Relaxed structures: Fd-3m MgAl2O4(100) on Fd-3m ZnGa2O4(100)

1 cell of MgAl2O4(100) on 1 of ZnGa2O4(100), with [011] along [011]; the film is strained by +3.2% and +3.2% in the plane and −3.7% along its normal. The learned potential PET-MAD placed the film on the substrate, for up to three pairs of terminations. DFT then relaxed up to 6 Å on each side of the interface, with the rest of the substrate held and the rest of the film rigid, and the same atoms of each slab alone.

The interface (18 Al, 18 Ga, 9 Mg, 72 O and 9 Zn atoms), relaxed in r2SCAN+rVV10:
126
Lattice="5.8848 0 0 0 5.8848 0 0 0 50.4" pbc="T T F"
O 1.332 3.342 6.749
O 4.409 5.254 7.137
Ga 5.814 4.226 7.22
Zn 2.412 2.984 8.216
Ga 4.343 5.882 8.938
O 5.83 1.241 9.066
O 2.846 1.336 9.155
O 0.041 4.487 9.153
O 2.821 4.586 9.292
Ga 1.335 0.024 9.382
Zn 5.871 2.815 10.219
O 4.246 0.009 11.098
Ga 2.969 1.47 11.25
O 1.597 0.03 11.26
O 1.618 2.926 11.335
O 4.271 2.94 11.334
Ga 2.954 4.426 11.25
Zn 5.804 0 12.295
O 2.942 1.605 13.229
O 2.942 4.279 13.229
Ga 1.471 2.942 13.324
Ga 4.414 2.942 13.324
O 0 1.605 13.419
O 0 4.279 13.419
Zn 2.942 0 14.365
O 1.337 2.942 15.31
O 4.548 2.942 15.31
Ga 0 1.471 15.405
Ga 0 4.414 15.405
O 1.337 0 15.5
O 4.548 0 15.5
Zn 2.942 2.942 16.445
O 0 1.337 17.391
O 0 4.548 17.391
Ga 1.471 0 17.485
Ga 4.414 0 17.485
O 2.942 1.337 17.581
O 2.942 4.548 17.581
Zn 0 2.942 18.526
O 1.605 0 19.471
O 4.279 0 19.471
Ga 2.942 1.471 19.566
Ga 2.942 4.414 19.566
O 1.605 2.942 19.661
O 4.279 2.942 19.661
Zn 0.002 0 20.598
O 2.943 1.61 21.547
O 2.943 4.276 21.546
Ga 1.471 2.943 21.642
Ga 4.416 2.943 21.633
O 0 1.607 21.732
O 0 4.279 21.732
Zn 2.954 0 22.672
O 1.329 2.943 23.63
O 4.557 2.943 23.609
Ga 5.877 1.464 23.708
Ga 5.877 4.421 23.707
O 1.334 0 23.782
O 4.534 0.001 23.838
Zn 2.954 2.943 24.735
Ga 1.496 0.001 25.742
Al 4.425 0.001 25.747
O 5.856 1.295 25.681
O 5.856 4.591 25.681
O 3.006 1.314 25.837
O 3.006 4.572 25.837
Mg 0.025 2.943 26.738
O 4.257 0.001 27.644
O 1.718 0.001 27.698
Al 2.987 1.482 27.727
Al 2.987 4.405 27.727
O 1.695 2.943 27.785
O 4.262 2.943 27.8
Mg 0.029 0.001 28.698
O 2.98 1.668 29.611
O 2.981 4.219 29.611
O 0.037 1.664 29.736
Al 1.506 2.944 29.669
Al 4.451 2.943 29.675
O 0.035 4.222 29.737
Mg 2.976 0.001 30.64
Al 0.036 1.472 31.617
O 1.314 2.947 31.556
O 4.643 2.939 31.555
Al 0.036 4.414 31.617
O 1.314 0.005 31.679
O 4.643 5.881 31.679
Mg 2.979 2.943 32.587
O 0.031 1.279 33.497
O 0.04 4.607 33.498
Al 1.507 0.001 33.559
Al 4.45 -0.001 33.559
O 2.975 1.279 33.62
O 2.982 4.606 33.62
Mg 0.036 2.942 34.531
O 4.257 0.005 35.439
O 1.7 5.881 35.438
Al 2.978 1.472 35.501
Al 2.978 4.415 35.5
O 1.7 2.939 35.562
O 4.257 2.947 35.562
Mg 0.036 0 36.471
O 2.982 1.664 37.381
Al 1.508 2.942 37.442
Al 4.45 2.943 37.442
O 2.974 4.221 37.38
O 0.04 1.664 37.503
O 0.032 4.221 37.504
Mg 2.919 5.882 38.402
O 1.319 2.94 39.338
O 4.639 2.932 39.309
O 4.623 0.087 39.354
Al 0.058 1.499 39.408
Al 0.015 4.42 39.366
O 1.282 0.002 39.495
Mg 2.995 2.786 40.363
Al 4.371 0.064 41.148
O 5.762 4.648 41.181
O 3.099 4.542 41.331
O 5.86 1.297 41.411
O 2.896 1.12 41.469
Al 1.416 5.802 41.452
Mg 5.832 3.258 42.577
Al 2.965 4.09 43.057
O 1.369 4.66 43.164
O 4.304 3.358 43.674

The strained slab of Fd-3m MgAl2O4(100) alone (18 Al, 9 Mg and 36 O atoms), relaxed in r2SCAN+rVV10:
63
Lattice="5.8848 0 0 0 5.8848 0 0 0 32" pbc="T T F"
O 5.469 1.323 6.841
O 4.147 4.285 7.371
Al 4.735 5.872 7.46
Mg 5.583 2.857 7.923
O 1.681 2.883 9.128
Al 3.056 4.322 9.076
O 1.864 5.809 9.057
O 4.323 0.123 9.197
O 4.221 2.787 9.349
Al 2.918 1.397 9.384
Mg 0.195 0.02 10.157
O 2.978 4.19 11.034
Al 1.481 2.966 11.121
O 2.898 1.647 11.175
O 0.046 1.663 11.221
Al 4.446 2.924 11.163
O 0.038 4.229 11.191
Mg 2.981 5.827 12.129
O 1.315 2.949 13.03
O 4.643 2.941 13.029
Al 0.036 1.474 13.091
Al 0.036 4.416 13.092
O 1.315 0.007 13.153
O 4.643 5.883 13.153
Mg 2.979 2.945 14.062
Al 1.508 0.003 15.033
Al 4.45 0.002 15.033
O 0.032 1.281 14.971
O 0.04 4.609 14.972
O 2.975 1.281 15.095
O 2.982 4.609 15.094
Mg 0.036 2.944 16.005
O 4.257 0.007 16.914
O 1.7 5.883 16.912
Al 2.978 1.474 16.975
O 1.7 2.941 17.037
O 4.257 2.95 17.037
Al 2.978 4.417 16.974
Mg 0.036 0.003 17.945
O 2.982 1.666 18.855
Al 1.508 2.944 18.917
Al 4.45 2.945 18.916
O 2.974 4.224 18.855
O 0.04 1.666 18.977
O 0.033 4.223 18.978
Mg 2.919 0 19.876
O 4.623 0.089 20.829
O 1.32 2.942 20.812
O 4.639 2.934 20.784
Al 0.016 4.423 20.841
Al 0.058 1.501 20.883
O 1.283 0.004 20.969
Mg 2.995 2.788 21.838
Al 4.371 0.066 22.622
O 5.762 4.65 22.655
O 3.099 4.544 22.806
O 2.896 1.122 22.944
O 5.861 1.299 22.886
Al 1.416 5.804 22.927
Mg 5.832 3.26 24.052
Al 2.965 4.092 24.532
O 1.37 4.662 24.638
O 4.304 3.36 25.149

The interface (18 Al, 18 Ga, 9 Mg, 72 O and 9 Zn atoms), relaxed in r2SCAN+rVV10:
126
Lattice="5.8848 0 0 0 5.8848 0 0 0 50.4" pbc="T T F"
O 1.43 2.676 6.832
O 4.224 3.878 6.852
Ga 5.842 3.439 7.195
Zn 2.922 2.997 7.888
O 0.058 4.543 8.941
O 5.827 1.24 8.99
O 2.95 1.308 9.114
Ga 4.431 5.833 9.139
Ga 1.42 0.058 9.193
O 2.896 4.616 9.196
Zn 0.006 2.873 10.119
O 1.605 0.027 11.126
O 4.273 5.873 11.098
Ga 2.963 1.48 11.151
O 1.61 2.937 11.248
O 4.279 2.945 11.245
Ga 2.927 4.418 11.169
Zn 5.872 0.001 12.234
O 2.942 1.605 13.146
O 2.942 4.279 13.146
Ga 1.471 2.942 13.241
Ga 4.414 2.942 13.241
O 0 1.605 13.336
O 0 4.279 13.336
Zn 2.942 0 14.281
O 1.337 2.942 15.226
O 4.548 2.942 15.226
Ga 0 1.471 15.321
Ga 0 4.414 15.321
O 1.337 0 15.416
O 4.548 0 15.416
Zn 2.942 2.942 16.362
O 0 1.337 17.307
O 0 4.548 17.307
Ga 1.471 0 17.402
Ga 4.414 0 17.402
O 2.942 1.337 17.497
O 2.942 4.548 17.497
Zn 0 2.942 18.442
O 1.605 0 19.388
O 4.279 0 19.388
Ga 2.942 1.471 19.483
Ga 2.942 4.414 19.483
O 1.605 2.942 19.578
O 4.279 2.942 19.578
Zn 0.002 0 20.514
O 2.943 1.609 21.462
Ga 4.416 2.943 21.549
O 2.943 4.276 21.462
O 0 1.606 21.648
Ga 1.472 2.943 21.559
O 0 4.279 21.648
Zn 2.954 0 22.587
O 1.329 2.943 23.545
O 4.557 2.943 23.525
Ga 5.877 1.465 23.624
Ga 5.877 4.421 23.624
O 1.334 0.001 23.698
O 4.534 0.001 23.754
Zn 2.954 2.943 24.65
O 5.856 1.295 25.597
O 5.856 4.591 25.597
Ga 1.495 0.001 25.658
Al 4.425 0.001 25.662
O 3.006 1.315 25.754
O 3.006 4.572 25.754
Mg 0.025 2.943 26.653
O 1.718 0.001 27.614
O 4.257 0.001 27.56
Al 2.986 1.482 27.643
Al 2.987 4.405 27.643
O 1.694 2.944 27.701
O 4.262 2.943 27.716
Mg 0.029 0.001 28.613
O 2.98 1.668 29.528
O 2.98 4.218 29.527
Al 1.506 2.944 29.585
Al 4.451 2.943 29.591
O 0.036 1.664 29.652
O 0.035 4.223 29.652
Mg 2.976 0.001 30.555
Al 0.036 1.472 31.532
O 1.314 2.947 31.472
O 4.642 2.939 31.47
Al 0.036 4.414 31.533
O 1.314 0.005 31.595
O 4.642 5.881 31.595
Mg 2.979 2.943 32.503
O 0.031 1.279 33.413
O 0.039 4.607 33.413
Al 1.507 0.001 33.474
Al 4.45 0 33.475
O 2.975 1.279 33.536
O 2.982 4.607 33.535
Mg 0.036 2.942 34.447
O 4.256 0.005 35.355
Al 2.978 1.472 35.416
Al 2.978 4.415 35.416
O 1.7 5.882 35.354
O 1.7 2.939 35.478
O 4.257 2.948 35.478
Mg 0.036 0.001 36.386
O 2.982 1.665 37.297
O 2.974 4.222 37.296
O 0.039 1.664 37.419
Al 1.508 2.942 37.358
Al 4.45 2.943 37.358
O 0.032 4.221 37.419
Mg 2.919 5.883 38.318
O 4.639 2.932 39.225
O 4.623 0.087 39.27
Al 0.058 1.499 39.324
O 1.319 2.94 39.254
Al 0.015 4.421 39.282
O 1.282 0.002 39.41
Mg 2.994 2.787 40.279
Al 4.371 0.064 41.064
O 5.762 4.648 41.096
O 3.099 4.542 41.247
O 5.86 1.298 41.327
O 2.896 1.12 41.385
Al 1.416 5.803 41.368
Mg 5.832 3.258 42.493
Al 2.964 4.09 42.973
O 1.369 4.66 43.08
O 4.304 3.358 43.59
